Relaxed structures from a DFT study of F at the coincidence interface of Mo(110) with N-terminated wurtzite AlN(000-1)

They can include metastable forms and reference structures, such as a clean host or a free molecule. Learned potentials proposed many of the starting structures, and made any amorphous part.

A slab (Al40FMo72N40, net moment 1.3 μB), relaxed in r2SCAN with the first 32 atoms held:
153
Lattice="-2.7286 7.7175 0 -10.9142 0 0 0 0 34.56" pbc="T T F"
N -8.164 2.907 13.831
N -2.707 2.907 13.831
N -10.884 4.419 13.782
N -5.427 4.419 13.782
N -8.126 5.993 13.817
N -2.669 5.993 13.817
N -10.852 7.528 13.809
N -5.396 7.528 13.809
N -10.875 1.337 13.861
N -5.418 1.337 13.861
Al -9.093 4.477 14.441
Al -3.636 4.477 14.441
Al -11.752 5.965 14.443
Al -6.295 5.965 14.443
Al -9.059 1.349 14.467
Al -3.602 1.349 14.467
Al -11.819 2.879 14.457
Al -6.362 2.879 14.457
Al -9.062 7.506 14.5
Al -3.604 7.506 14.5
Mo -10.664 1.088 16.959
Mo -5.207 1.088 16.959
Mo -9.786 6.134 17.048
Mo -4.329 6.134 17.048
Mo -7.94 1.014 17.072
Mo -2.483 1.014 17.072
Mo -8.805 3.602 17.067
Mo -3.348 3.602 17.067
Mo -11.526 3.683 17.09
Mo -6.069 3.683 17.09
Mo -12.526 6.201 17.091
Mo -7.07 6.201 17.091
N -9.378 7.569 4.341
N -9.712 7.616 5.384
F -9.045 1.343 6.51
N -3.578 1.335 6.501
N -6.393 2.849 6.49
N -11.787 2.917 6.522
N -9.099 4.427 6.517
N -11.84 5.963 6.453
N -6.345 5.982 6.482
N -3.613 7.497 6.547
N -3.644 4.396 6.625
Al -2.637 2.841 6.909
Al -10.892 4.442 6.903
Al -5.495 4.44 6.882
Al -2.697 5.985 6.928
Al -5.435 7.502 6.888
Al -11.146 1.358 7.011
Al -8.103 3.007 6.986
Al -7.976 5.69 7.041
Al -11.149 7.429 7.036
Al -5.195 1.686 7.07
N -10.85 7.572 8.828
N -10.836 1.345 8.883
N -5.418 1.336 8.891
N -8.166 2.879 8.889
N -2.694 2.898 8.905
N -5.417 4.419 8.889
N -10.881 4.45 8.912
N -8.162 6.009 8.877
N -2.688 5.961 8.898
N -5.401 7.526 8.911
Al -3.58 1.338 9.423
Al -11.798 2.907 9.401
Al -6.353 2.893 9.43
Al -9.1 4.44 9.412
Al -3.613 4.429 9.435
Al -11.809 5.959 9.416
Al -6.309 5.993 9.4
Al -3.608 7.508 9.403
Al -9.076 1.377 9.487
Al -9.051 7.536 9.452
N -11.805 2.88 11.35
N -9.067 4.445 11.34
N -11.793 6.002 11.334
N -6.348 5.981 11.334
N -9.075 7.528 11.345
N -3.606 7.529 11.341
N -9.074 1.35 11.375
N -3.626 1.352 11.361
N -6.355 2.878 11.353
N -3.616 4.445 11.36
Al -10.89 1.343 11.916
Al -5.419 1.346 11.918
Al -8.157 2.908 11.914
Al -2.701 2.899 11.897
Al -10.885 4.433 11.869
Al -5.428 4.433 11.878
Al -8.141 5.984 11.899
Al -2.689 5.992 11.892
Al -10.87 7.525 11.919
Al -5.411 7.525 11.883
Mo -9.752 2.329 19.232
Mo -7.005 2.326 19.227
Mo -4.295 2.329 19.231
Mo -1.548 2.326 19.226
Mo -7.94 4.907 19.247
Mo -2.483 4.907 19.247
Mo -11.583 7.488 19.215
Mo -8.84 7.492 19.232
Mo -6.125 7.489 19.214
Mo -3.383 7.492 19.232
Mo -10.652 4.918 19.254
Mo -5.194 4.918 19.254
Mo -10.659 1.049 21.461
Mo -5.201 1.049 21.461
Mo -7.931 1.052 21.461
Mo -2.474 1.052 21.461
Mo -11.569 3.624 21.467
Mo -8.837 3.618 21.464
Mo -6.112 3.624 21.467
Mo -3.38 3.618 21.464
Mo -12.481 6.197 21.468
Mo -9.754 6.201 21.463
Mo -7.024 6.197 21.468
Mo -4.297 6.201 21.463
Mo -9.749 2.339 23.698
Mo -7.021 2.336 23.695
Mo -4.291 2.339 23.698
Mo -1.564 2.336 23.695
Mo -10.66 4.907 23.699
Mo -7.932 4.913 23.697
Mo -5.202 4.907 23.699
Mo -2.475 4.913 23.697
Mo -11.569 7.483 23.697
Mo -8.842 7.483 23.697
Mo -6.112 7.484 23.697
Mo -3.385 7.483 23.697
Mo -10.66 1.052 25.938
Mo -7.931 1.051 25.94
Mo -5.203 1.052 25.938
Mo -2.474 1.051 25.94
Mo -11.57 3.625 25.938
Mo -8.84 3.622 25.939
Mo -6.113 3.625 25.938
Mo -3.383 3.622 25.939
Mo -12.48 6.196 25.938
Mo -9.75 6.197 25.939
Mo -7.022 6.196 25.938
Mo -4.293 6.197 25.939
Mo -9.751 2.34 28.064
Mo -7.021 2.338 28.064
Mo -4.294 2.34 28.064
Mo -1.564 2.338 28.064
Mo -10.659 4.909 28.063
Mo -7.931 4.911 28.064
Mo -5.202 4.909 28.063
Mo -2.474 4.911 28.064
Mo -11.57 7.483 28.063
Mo -8.84 7.481 28.063
Mo -6.113 7.483 28.063
Mo -3.383 7.481 28.063

A slab (Al40Mo72N40, net moment 0.2 μB), relaxed in r2SCAN with the first 32 atoms held:
152
Lattice="-2.7286 7.7175 0 -10.9142 0 0 0 0 34.56" pbc="T T F"
N -8.164 2.907 13.831
N -2.707 2.907 13.831
N -10.884 4.419 13.782
N -5.427 4.419 13.782
N -8.126 5.993 13.817
N -2.669 5.993 13.817
N -10.852 7.528 13.809
N -5.396 7.528 13.809
N -10.875 1.337 13.861
N -5.418 1.337 13.861
Al -9.093 4.477 14.441
Al -3.636 4.477 14.441
Al -11.752 5.965 14.443
Al -6.295 5.965 14.443
Al -9.059 1.349 14.467
Al -3.602 1.349 14.467
Al -11.819 2.879 14.457
Al -6.362 2.879 14.457
Al -9.062 7.506 14.5
Al -3.604 7.506 14.5
Mo -10.664 1.088 16.959
Mo -5.207 1.088 16.959
Mo -9.786 6.134 17.048
Mo -4.329 6.134 17.048
Mo -7.94 1.014 17.072
Mo -2.483 1.014 17.072
Mo -8.805 3.602 17.067
Mo -3.348 3.602 17.067
Mo -11.526 3.683 17.09
Mo -6.069 3.683 17.09
Mo -12.526 6.201 17.091
Mo -7.07 6.201 17.091
N -8.909 7.345 4.23
N -8.82 7.172 5.308
N -3.569 1.33 6.505
N -6.364 2.846 6.483
N -11.788 2.938 6.536
N -9.082 4.379 6.525
N -11.792 6.01 6.495
N -6.332 5.972 6.499
N -3.598 7.5 6.544
N -3.626 4.406 6.623
Al -2.641 2.843 6.912
Al -5.479 4.437 6.892
Al -10.868 4.458 6.912
Al -2.676 5.993 6.921
Al -5.423 7.497 6.886
Al -11.159 1.368 7.017
Al -8.065 2.988 7.004
Al -8.009 5.727 6.971
Al -5.199 1.651 7.06
Al -11.298 7.56 7.112
N -8.173 6.018 8.838
N -10.836 1.348 8.894
N -5.418 1.329 8.888
N -8.153 2.878 8.907
N -2.695 2.896 8.905
N -5.415 4.415 8.891
N -10.877 4.452 8.918
N -2.685 5.956 8.898
N -5.399 7.523 8.907
N -10.873 7.572 8.9
Al -3.58 1.333 9.419
Al -11.8 2.915 9.402
Al -6.339 2.887 9.436
Al -3.613 4.429 9.436
Al -9.091 4.451 9.396
Al -11.809 5.955 9.428
Al -6.322 5.991 9.375
Al -3.608 7.499 9.4
Al -9.078 1.389 9.506
Al -9.057 7.533 9.451
N -11.806 2.88 11.35
N -9.063 4.448 11.333
N -11.796 5.997 11.345
N -6.351 5.98 11.322
N -9.072 7.527 11.347
N -3.605 7.528 11.34
N -9.078 1.357 11.391
N -3.625 1.351 11.359
N -6.352 2.876 11.357
N -3.617 4.444 11.361
Al -10.893 1.343 11.919
Al -5.418 1.344 11.919
Al -8.156 2.912 11.914
Al -2.702 2.898 11.897
Al -10.881 4.432 11.868
Al -5.43 4.436 11.875
Al -8.14 5.985 11.898
Al -2.69 5.99 11.894
Al -10.871 7.526 11.914
Al -5.413 7.522 11.877
Mo -9.752 2.329 19.231
Mo -7.005 2.326 19.226
Mo -4.295 2.329 19.231
Mo -1.548 2.326 19.226
Mo -7.94 4.907 19.247
Mo -2.483 4.907 19.247
Mo -11.583 7.488 19.215
Mo -8.84 7.492 19.232
Mo -6.125 7.489 19.214
Mo -3.383 7.492 19.232
Mo -10.652 4.918 19.254
Mo -5.194 4.918 19.254
Mo -10.659 1.05 21.461
Mo -5.201 1.049 21.461
Mo -7.931 1.052 21.461
Mo -2.474 1.052 21.461
Mo -11.569 3.624 21.467
Mo -8.837 3.618 21.464
Mo -6.112 3.624 21.467
Mo -3.38 3.618 21.464
Mo -12.481 6.197 21.467
Mo -9.754 6.201 21.463
Mo -7.024 6.197 21.467
Mo -4.297 6.201 21.463
Mo -9.749 2.339 23.698
Mo -7.021 2.336 23.695
Mo -4.291 2.339 23.698
Mo -1.564 2.336 23.695
Mo -10.66 4.907 23.699
Mo -7.932 4.913 23.697
Mo -5.202 4.907 23.699
Mo -2.475 4.913 23.697
Mo -11.569 7.484 23.697
Mo -8.842 7.483 23.697
Mo -6.112 7.484 23.696
Mo -3.385 7.483 23.697
Mo -10.66 1.052 25.938
Mo -7.931 1.051 25.94
Mo -5.203 1.052 25.938
Mo -2.474 1.051 25.94
Mo -11.57 3.625 25.938
Mo -8.84 3.622 25.939
Mo -6.112 3.626 25.938
Mo -3.383 3.622 25.939
Mo -12.48 6.196 25.938
Mo -9.75 6.197 25.939
Mo -7.022 6.196 25.938
Mo -4.293 6.197 25.939
Mo -9.751 2.34 28.064
Mo -7.021 2.338 28.064
Mo -4.294 2.34 28.064
Mo -1.564 2.338 28.064
Mo -10.659 4.909 28.063
Mo -7.931 4.911 28.064
Mo -5.202 4.909 28.063
Mo -2.474 4.911 28.064
Mo -11.57 7.483 28.063
Mo -8.84 7.481 28.063
Mo -6.113 7.483 28.063
Mo -3.383 7.481 28.063

A slab (Al40FMo72N40, net moment 3.3 μB), relaxed in r2SCAN with the first 32 atoms held:
153
Lattice="-2.7286 7.7175 0 -10.9142 0 0 0 0 34.56" pbc="T T F"
N -8.164 2.907 13.831
N -2.707 2.907 13.831
N -10.884 4.419 13.782
N -5.427 4.419 13.782
N -8.126 5.993 13.817
N -2.669 5.993 13.817
N -10.852 7.528 13.809
N -5.396 7.528 13.809
N -10.875 1.337 13.861
N -5.418 1.337 13.861
Al -9.093 4.477 14.441
Al -3.636 4.477 14.441
Al -11.752 5.965 14.443
Al -6.295 5.965 14.443
Al -9.059 1.349 14.467
Al -3.602 1.349 14.467
Al -11.819 2.879 14.457
Al -6.362 2.879 14.457
Al -9.062 7.506 14.5
Al -3.604 7.506 14.5
Mo -10.664 1.088 16.959
Mo -5.207 1.088 16.959
Mo -9.786 6.134 17.048
Mo -4.329 6.134 17.048
Mo -7.94 1.014 17.072
Mo -2.483 1.014 17.072
Mo -8.805 3.602 17.067
Mo -3.348 3.602 17.067
Mo -11.526 3.683 17.09
Mo -6.069 3.683 17.09
Mo -12.526 6.201 17.091
Mo -7.07 6.201 17.091
F -6.357 2.902 5.019
N -6.35 2.894 6.504
N -9.082 4.44 6.515
N -3.623 4.44 6.514
N -9.08 7.525 6.505
N -3.623 7.525 6.506
N -9.076 1.354 6.621
N -3.62 1.356 6.62
N -11.806 2.892 6.626
N -11.813 5.982 6.626
N -6.357 5.982 6.623
Al -8.223 5.984 6.898
Al -2.763 5.983 6.901
Al -10.914 1.288 6.957
Al -5.452 1.278 6.958
Al -8.199 2.959 6.967
Al -2.728 2.959 6.958
Al -10.818 4.438 6.962
Al -5.356 4.449 6.963
Al -10.816 7.526 6.953
Al -5.36 7.528 6.955
N -10.859 1.369 8.897
N -5.41 1.379 8.885
N -8.123 2.878 8.894
N -2.678 2.876 8.902
N -10.888 4.438 8.907
N -5.438 4.428 8.894
N -8.131 5.985 8.891
N -2.676 5.984 8.891
N -10.887 7.528 8.899
N -5.43 7.526 8.9
Al -9.064 1.353 9.448
Al -3.615 1.35 9.446
Al -11.797 2.892 9.447
Al -9.058 4.443 9.389
Al -3.607 4.442 9.388
Al -11.807 5.985 9.436
Al -6.349 5.981 9.434
Al -9.06 7.527 9.388
Al -3.603 7.526 9.393
Al -6.339 2.892 9.47
N -9.072 4.442 11.335
N -3.617 4.443 11.333
N -9.068 7.531 11.331
N -3.612 7.53 11.333
N -9.077 1.355 11.369
N -3.623 1.353 11.368
N -11.809 2.882 11.367
N -6.351 2.882 11.376
N -11.797 5.987 11.354
N -6.339 5.984 11.352
Al -10.882 1.341 11.911
Al -5.425 1.338 11.916
Al -8.164 2.905 11.908
Al -2.705 2.904 11.902
Al -10.881 4.434 11.878
Al -5.422 4.436 11.883
Al -8.147 5.989 11.884
Al -2.691 5.988 11.885
Al -10.866 7.528 11.894
Al -5.41 7.527 11.893
Mo -9.751 2.329 19.231
Mo -7.005 2.326 19.226
Mo -4.294 2.329 19.231
Mo -1.548 2.326 19.226
Mo -7.939 4.907 19.246
Mo -2.482 4.907 19.246
Mo -11.582 7.489 19.214
Mo -8.84 7.492 19.232
Mo -6.125 7.489 19.214
Mo -3.383 7.492 19.231
Mo -10.651 4.918 19.254
Mo -5.194 4.918 19.253
Mo -10.658 1.05 21.461
Mo -5.201 1.05 21.461
Mo -7.93 1.052 21.461
Mo -2.473 1.052 21.461
Mo -11.569 3.624 21.466
Mo -8.837 3.618 21.464
Mo -6.112 3.624 21.466
Mo -3.38 3.618 21.464
Mo -12.481 6.197 21.467
Mo -9.754 6.201 21.463
Mo -7.024 6.197 21.467
Mo -4.296 6.201 21.463
Mo -9.748 2.339 23.698
Mo -7.021 2.336 23.695
Mo -4.291 2.339 23.698
Mo -1.564 2.336 23.695
Mo -10.659 4.907 23.699
Mo -7.932 4.913 23.697
Mo -5.202 4.907 23.699
Mo -2.474 4.913 23.697
Mo -11.569 7.484 23.696
Mo -8.842 7.484 23.696
Mo -6.112 7.484 23.696
Mo -3.385 7.484 23.696
Mo -10.66 1.052 25.938
Mo -7.931 1.051 25.939
Mo -5.203 1.052 25.938
Mo -2.474 1.051 25.939
Mo -11.569 3.626 25.938
Mo -8.84 3.622 25.938
Mo -6.112 3.626 25.938
Mo -3.383 3.622 25.938
Mo -12.479 6.196 25.937
Mo -9.75 6.197 25.939
Mo -7.022 6.196 25.937
Mo -4.293 6.197 25.939
Mo -9.751 2.34 28.063
Mo -7.021 2.338 28.063
Mo -4.293 2.34 28.063
Mo -1.564 2.338 28.063
Mo -10.659 4.909 28.063
Mo -7.931 4.911 28.064
Mo -5.202 4.909 28.063
Mo -2.474 4.911 28.064
Mo -11.57 7.483 28.063
Mo -8.84 7.481 28.063
Mo -6.113 7.483 28.063
Mo -3.383 7.481 28.063

A slab (Al40FMo72N40, net moment 7.3 μB), relaxed in r2SCAN with the first 32 atoms held:
153
Lattice="-2.7286 7.7175 0 -10.9142 0 0 0 0 34.56" pbc="T T F"
N -8.164 2.907 13.831
N -2.707 2.907 13.831
N -10.884 4.419 13.782
N -5.427 4.419 13.782
N -8.126 5.993 13.817
N -2.669 5.993 13.817
N -10.852 7.528 13.809
N -5.396 7.528 13.809
N -10.875 1.337 13.861
N -5.418 1.337 13.861
Al -9.093 4.477 14.441
Al -3.636 4.477 14.441
Al -11.752 5.965 14.443
Al -6.295 5.965 14.443
Al -9.059 1.349 14.467
Al -3.602 1.349 14.467
Al -11.819 2.879 14.457
Al -6.362 2.879 14.457
Al -9.062 7.506 14.5
Al -3.604 7.506 14.5
Mo -10.664 1.088 16.959
Mo -5.207 1.088 16.959
Mo -9.786 6.134 17.048
Mo -4.329 6.134 17.048
Mo -7.94 1.014 17.072
Mo -2.483 1.014 17.072
Mo -8.805 3.602 17.067
Mo -3.348 3.602 17.067
Mo -11.526 3.683 17.09
Mo -6.069 3.683 17.09
Mo -12.526 6.201 17.091
Mo -7.07 6.201 17.091
F -5.413 1.342 4.224
Al -5.419 1.351 5.888
N -3.644 1.342 6.508
N -6.338 2.865 6.511
N -3.618 4.436 6.543
N -9.068 4.458 6.518
N -3.632 7.53 6.527
N -9.052 7.554 6.517
N -9.08 1.37 6.617
N -11.818 2.897 6.626
N -11.798 5.999 6.621
N -6.342 5.96 6.64
Al -8.158 2.957 6.947
Al -2.756 5.986 6.91
Al -10.912 1.301 6.96
Al -2.75 2.921 6.963
Al -10.817 4.44 6.953
Al -5.368 4.396 6.97
Al -8.181 5.965 6.965
Al -5.389 7.536 6.958
Al -10.844 7.556 6.991
N -10.86 1.367 8.9
N -8.141 2.885 8.892
N -2.678 2.876 8.899
N -10.89 4.437 8.901
N -5.433 4.439 8.907
N -8.139 5.993 8.9
N -2.672 5.984 8.89
N -10.871 7.527 8.902
N -5.424 7.523 8.897
N -5.412 1.356 9.006
Al -3.613 1.345 9.428
Al -9.064 1.36 9.447
Al -11.8 2.891 9.445
Al -6.344 2.889 9.426
Al -9.066 4.44 9.397
Al -3.605 4.439 9.393
Al -11.804 5.981 9.438
Al -6.343 5.987 9.441
Al -9.054 7.532 9.424
Al -3.605 7.524 9.395
N -9.074 4.442 11.335
N -3.615 4.443 11.335
N -3.611 7.529 11.334
N -9.077 1.352 11.367
N -3.615 1.353 11.369
N -11.807 2.883 11.366
N -6.356 2.888 11.366
N -11.798 5.987 11.352
N -6.341 5.987 11.355
N -9.074 7.522 11.354
Al -10.883 1.34 11.91
Al -5.424 1.344 11.895
Al -8.161 2.904 11.903
Al -2.704 2.903 11.901
Al -10.881 4.434 11.88
Al -5.425 4.433 11.877
Al -8.146 5.985 11.893
Al -2.692 5.988 11.887
Al -10.87 7.527 11.901
Al -5.409 7.528 11.894
Mo -9.751 2.329 19.231
Mo -7.005 2.326 19.226
Mo -4.294 2.329 19.231
Mo -1.548 2.326 19.226
Mo -7.939 4.907 19.246
Mo -2.482 4.907 19.246
Mo -11.582 7.489 19.214
Mo -8.84 7.492 19.232
Mo -6.125 7.489 19.214
Mo -3.383 7.492 19.231
Mo -10.651 4.918 19.254
Mo -5.194 4.918 19.253
Mo -10.658 1.05 21.461
Mo -5.201 1.05 21.461
Mo -7.93 1.052 21.461
Mo -2.473 1.052 21.461
Mo -11.569 3.624 21.466
Mo -8.837 3.618 21.464
Mo -6.112 3.624 21.466
Mo -3.38 3.618 21.464
Mo -12.481 6.197 21.467
Mo -9.754 6.201 21.463
Mo -7.024 6.197 21.467
Mo -4.296 6.201 21.463
Mo -9.748 2.339 23.698
Mo -7.021 2.336 23.695
Mo -4.291 2.339 23.698
Mo -1.564 2.336 23.695
Mo -10.659 4.907 23.699
Mo -7.932 4.913 23.697
Mo -5.202 4.907 23.699
Mo -2.474 4.913 23.697
Mo -11.569 7.484 23.696
Mo -8.842 7.483 23.696
Mo -6.112 7.484 23.696
Mo -3.385 7.484 23.696
Mo -10.66 1.052 25.938
Mo -7.931 1.051 25.939
Mo -5.203 1.052 25.938
Mo -2.474 1.051 25.939
Mo -11.569 3.626 25.938
Mo -8.84 3.622 25.938
Mo -6.112 3.626 25.938
Mo -3.383 3.622 25.938
Mo -12.479 6.196 25.937
Mo -9.75 6.197 25.939
Mo -7.022 6.196 25.937
Mo -4.293 6.197 25.939
Mo -9.751 2.34 28.063
Mo -7.021 2.338 28.063
Mo -4.293 2.34 28.063
Mo -1.564 2.338 28.063
Mo -10.659 4.909 28.063
Mo -7.931 4.911 28.064
Mo -5.202 4.909 28.063
Mo -2.474 4.911 28.064
Mo -11.57 7.483 28.063
Mo -8.84 7.481 28.063
Mo -6.113 7.483 28.063
Mo -3.383 7.481 28.063
